Relaxed structures: R-3m RbLaSe2(11-20) on P63/mmc MoTe2(0001)

2 cells of RbLaSe2(11-20) on 11 of MoTe2(0001), with [2-201] along [5-4-10]; the film is strained by +0.7% and −2.0% in the plane and +0.2% along its normal. The learned potential PET-MAD placed the film on the substrate, for up to three pairs of terminations. DFT then relaxed up to 6 Å on each side of the interface, with the rest of the substrate held and the rest of the film rigid, and the same atoms of each slab alone.

The interface (18 La, 44 Mo, 18 Rb, 36 Se and 88 Te atoms), relaxed in r2SCAN+rVV10:
204
Lattice="-1.7729 9.2123 0 -12.4104 -3.0708 0 0 0 60.48" pbc="T T F"
Te -10.642 -2.047 7.241
Te -12.415 1.024 7.241
Te -8.87 1.024 7.241
Te -5.324 1.024 7.241
Te -1.778 1.024 7.241
Te -10.642 4.094 7.241
Te -7.097 4.094 7.241
Te -3.551 4.094 7.241
Te -8.87 7.165 7.241
Te -5.324 7.165 7.241
Te -1.778 7.165 7.241
Mo -12.417 -1.023 9.03
Mo -8.872 -1.023 9.03
Mo -5.326 -1.023 9.03
Mo -10.644 2.048 9.03
Mo -7.099 2.048 9.03
Mo -3.553 2.048 9.03
Mo -12.417 5.119 9.03
Mo -8.872 5.119 9.03
Mo -5.326 5.119 9.03
Mo -1.78 5.119 9.03
Mo -3.553 8.19 9.03
Te -10.643 -2.047 10.824
Te -12.416 1.024 10.824
Te -8.87 1.023 10.824
Te -5.325 1.024 10.824
Te -1.779 1.024 10.824
Te -10.643 4.094 10.824
Te -7.098 4.094 10.824
Te -3.552 4.094 10.824
Te -8.87 7.165 10.824
Te -5.325 7.165 10.824
Te -1.779 7.165 10.824
Te -12.41 -1.024 14.302
Te -8.865 -1.024 14.302
Te -5.319 -1.024 14.302
Te -10.637 2.047 14.302
Te -7.092 2.047 14.302
Te -3.546 2.047 14.302
Te -12.41 5.118 14.302
Te -8.865 5.118 14.302
Te -5.319 5.118 14.302
Te -1.773 5.118 14.302
Te -3.546 8.189 14.302
Mo -10.637 -2.047 16.097
Mo -12.41 1.024 16.097
Mo -8.865 1.024 16.097
Mo -5.319 1.024 16.097
Mo -1.773 1.024 16.097
Mo -10.637 4.094 16.097
Mo -7.092 4.094 16.097
Mo -3.546 4.094 16.097
Mo -8.865 7.165 16.097
Mo -5.319 7.165 16.097
Mo -1.773 7.165 16.097
Te -12.41 -1.024 17.893
Te -8.865 -1.024 17.893
Te -5.319 -1.024 17.893
Te -10.637 2.047 17.893
Te -7.092 2.047 17.893
Te -3.546 2.047 17.893
Te -12.41 5.118 17.893
Te -8.865 5.118 17.893
Te -5.319 5.118 17.893
Te -1.773 5.118 17.893
Te -3.546 8.189 17.893
Te -10.637 -2.047 21.422
Te -12.41 1.024 21.422
Te -8.865 1.024 21.422
Te -5.319 1.024 21.422
Te -1.773 1.024 21.422
Te -10.637 4.094 21.422
Te -7.092 4.094 21.422
Te -3.546 4.094 21.422
Te -8.865 7.165 21.422
Te -5.319 7.165 21.422
Te -1.773 7.165 21.422
Mo -12.41 -1.024 23.217
Mo -8.865 -1.024 23.217
Mo -5.319 -1.024 23.217
Mo -10.637 2.047 23.217
Mo -7.092 2.047 23.217
Mo -3.546 2.047 23.217
Mo -12.41 5.118 23.217
Mo -8.865 5.118 23.217
Mo -5.319 5.118 23.217
Mo -1.773 5.118 23.217
Mo -3.546 8.189 23.217
Te -10.637 -2.047 25.012
Te -12.41 1.024 25.012
Te -8.865 1.024 25.012
Te -5.319 1.024 25.012
Te -1.773 1.024 25.012
Te -10.637 4.094 25.012
Te -7.092 4.094 25.012
Te -3.546 4.094 25.012
Te -8.865 7.165 25.012
Te -5.319 7.165 25.012
Te -1.773 7.165 25.012
Te -12.406 -1.03 28.491
Te -8.857 -1.002 28.509
Te -5.309 -1.008 28.513
Te -10.596 2.067 28.511
Te -7.094 2.054 28.509
Te -3.545 2.051 28.488
Te -12.386 5.109 28.52
Te -8.862 5.137 28.506
Te -5.3 5.133 28.501
Te -1.755 5.137 28.476
Te -3.529 8.195 28.484
Mo -10.626 -2.045 30.285
Mo -12.393 1.042 30.254
Mo -8.85 1.03 30.332
Mo -1.788 1.012 30.287
Mo -5.316 1.05 30.295
Mo -10.606 4.098 30.327
Mo -7.088 4.107 30.283
Mo -3.507 4.096 30.277
Mo -8.865 7.183 30.3
Mo -5.283 7.193 30.292
Mo -1.777 7.168 30.296
Te -12.426 -1.007 32.033
Te -5.279 5.125 32.035
Te -8.871 -1.03 32.097
Te -5.298 -1.009 32.088
Te -10.649 2.038 32.113
Te -7.073 2.079 32.114
Te -3.542 2.063 32.086
Te -12.409 5.119 32.098
Te -8.833 5.146 32.096
Te -1.731 5.115 32.073
Te -3.527 8.201 32.116
Rb -11.233 -1.107 35.347
Se -7.959 0.026 35.379
La -5.118 0.563 35.445
Se -2.233 0.984 35.382
Se -9.499 3.997 35.382
Rb -6.232 5.144 35.399
Se -2.829 6.171 35.364
La -12.343 3.489 35.467
La -8.733 2.01 37.416
La -3.413 8.181 37.427
Se -11.739 1.515 37.51
Se -5.731 2.525 37.507
Rb -2.534 3.571 37.513
Se -12.81 5.517 37.497
Rb -9.613 6.625 37.511
Se -6.421 7.76 37.493
Rb -11.392 -1.062 39.743
Se -8.166 0.056 39.744
Se -9.296 3.985 39.737
Rb -6.073 5.114 39.74
La -5.186 0.505 39.768
Se -2.212 0.929 39.758
La -12.277 3.549 39.77
Se -2.842 6.202 39.752
Se -11.713 1.577 41.955
La -8.732 2.024 41.957
Se -5.751 2.475 41.956
Rb -2.527 3.561 41.956
Se -12.843 5.546 41.956
Rb -9.619 6.632 41.956
Se -6.394 7.719 41.955
La -3.414 8.166 41.957
Rb -11.392 -1.045 44.183
Se -8.167 0.042 44.182
La -5.187 0.489 44.184
Se -2.206 0.94 44.183
La -12.278 3.56 44.184
Se -9.297 4.011 44.183
Rb -6.073 5.097 44.183
Se -2.849 6.183 44.182
Se -11.713 1.577 46.409
La -8.732 2.024 46.411
Se -5.751 2.475 46.41
Rb -2.527 3.561 46.41
Se -12.843 5.546 46.41
Rb -9.619 6.632 46.41
Se -6.394 7.719 46.409
La -3.414 8.166 46.411
Rb -11.392 -1.045 48.637
Se -8.167 0.042 48.636
La -5.187 0.489 48.638
Se -2.206 0.94 48.637
La -12.278 3.56 48.638
Se -9.297 4.011 48.637
Rb -6.073 5.097 48.637
Se -2.849 6.183 48.636
Se -11.725 1.515 50.866
Se -5.745 2.541 50.865
Rb -2.527 3.56 50.901
Se -12.837 5.612 50.865
Rb -9.619 6.631 50.901
Se -6.406 7.657 50.866
La -8.731 2.025 51.022
La -3.412 8.167 51.022
La -5.187 0.493 52.783
La -12.279 3.563 52.783
Se -7.999 0.037 53.093
Se -2.374 0.947 53.089
Se -9.466 4.017 53.089
Se -2.68 6.178 53.093
Rb -11.392 -1.044 53.287
Rb -6.074 5.098 53.287

The strained slab of R-3m RbLaSe2(11-20) alone (18 La, 18 Rb and 36 Se atoms), relaxed in r2SCAN+rVV10:
72
Lattice="-1.7729 9.2123 0 -12.4104 -3.0708 0 0 0 32" pbc="T T F"
Rb -11.383 -1.043 6.933
Rb -6.074 5.102 6.93
Se -8.008 0.041 7.115
Se -2.362 0.951 7.115
Se -9.455 4.022 7.115
Se -2.691 6.181 7.115
La -5.185 0.496 7.401
La -12.278 3.565 7.401
La -8.732 2.032 9.187
La -3.413 8.172 9.186
Se -11.724 1.516 9.337
Se -5.737 2.546 9.336
Rb -2.525 3.565 9.295
Se -12.829 5.614 9.337
Rb -9.618 6.637 9.296
Se -6.407 7.659 9.337
Se -8.158 0.072 11.538
Se -2.212 0.918 11.539
Se -9.304 3.989 11.539
Se -2.84 6.213 11.539
Rb -11.392 -1.04 11.57
La -5.185 0.496 11.598
La -12.277 3.566 11.598
Rb -6.073 5.102 11.569
Se -11.712 1.582 13.76
La -8.731 2.029 13.762
Se -5.75 2.48 13.762
Rb -2.526 3.566 13.761
Se -12.841 5.551 13.762
Rb -9.617 6.637 13.761
Se -6.393 7.723 13.76
La -3.412 8.171 13.762
Rb -11.39 -1.04 15.988
Se -8.166 0.046 15.987
La -5.185 0.493 15.989
Se -2.204 0.945 15.989
La -12.277 3.564 15.989
Se -9.296 4.015 15.989
Rb -6.071 5.101 15.988
Se -2.847 6.188 15.987
Se -11.712 1.582 18.214
La -8.731 2.029 18.216
Se -5.75 2.48 18.216
Rb -2.526 3.566 18.215
Se -12.841 5.551 18.216
Rb -9.617 6.637 18.215
Se -6.393 7.723 18.214
La -3.412 8.171 18.216
Rb -11.39 -1.04 20.442
Se -8.166 0.046 20.442
La -5.185 0.493 20.443
Se -2.204 0.945 20.443
La -12.277 3.564 20.443
Se -9.296 4.015 20.443
Rb -6.071 5.101 20.442
Se -2.847 6.188 20.442
Se -11.723 1.519 22.671
Se -5.744 2.546 22.67
Rb -2.526 3.564 22.706
Se -12.835 5.616 22.67
Rb -9.617 6.635 22.706
Se -6.404 7.661 22.671
La -8.729 2.03 22.827
La -3.41 8.171 22.827
La -5.186 0.497 24.588
La -12.277 3.568 24.588
Se -7.997 0.041 24.898
Se -2.373 0.951 24.894
Se -9.464 4.022 24.894
Se -2.678 6.183 24.898
Rb -11.391 -1.039 25.092
Rb -6.072 5.102 25.092
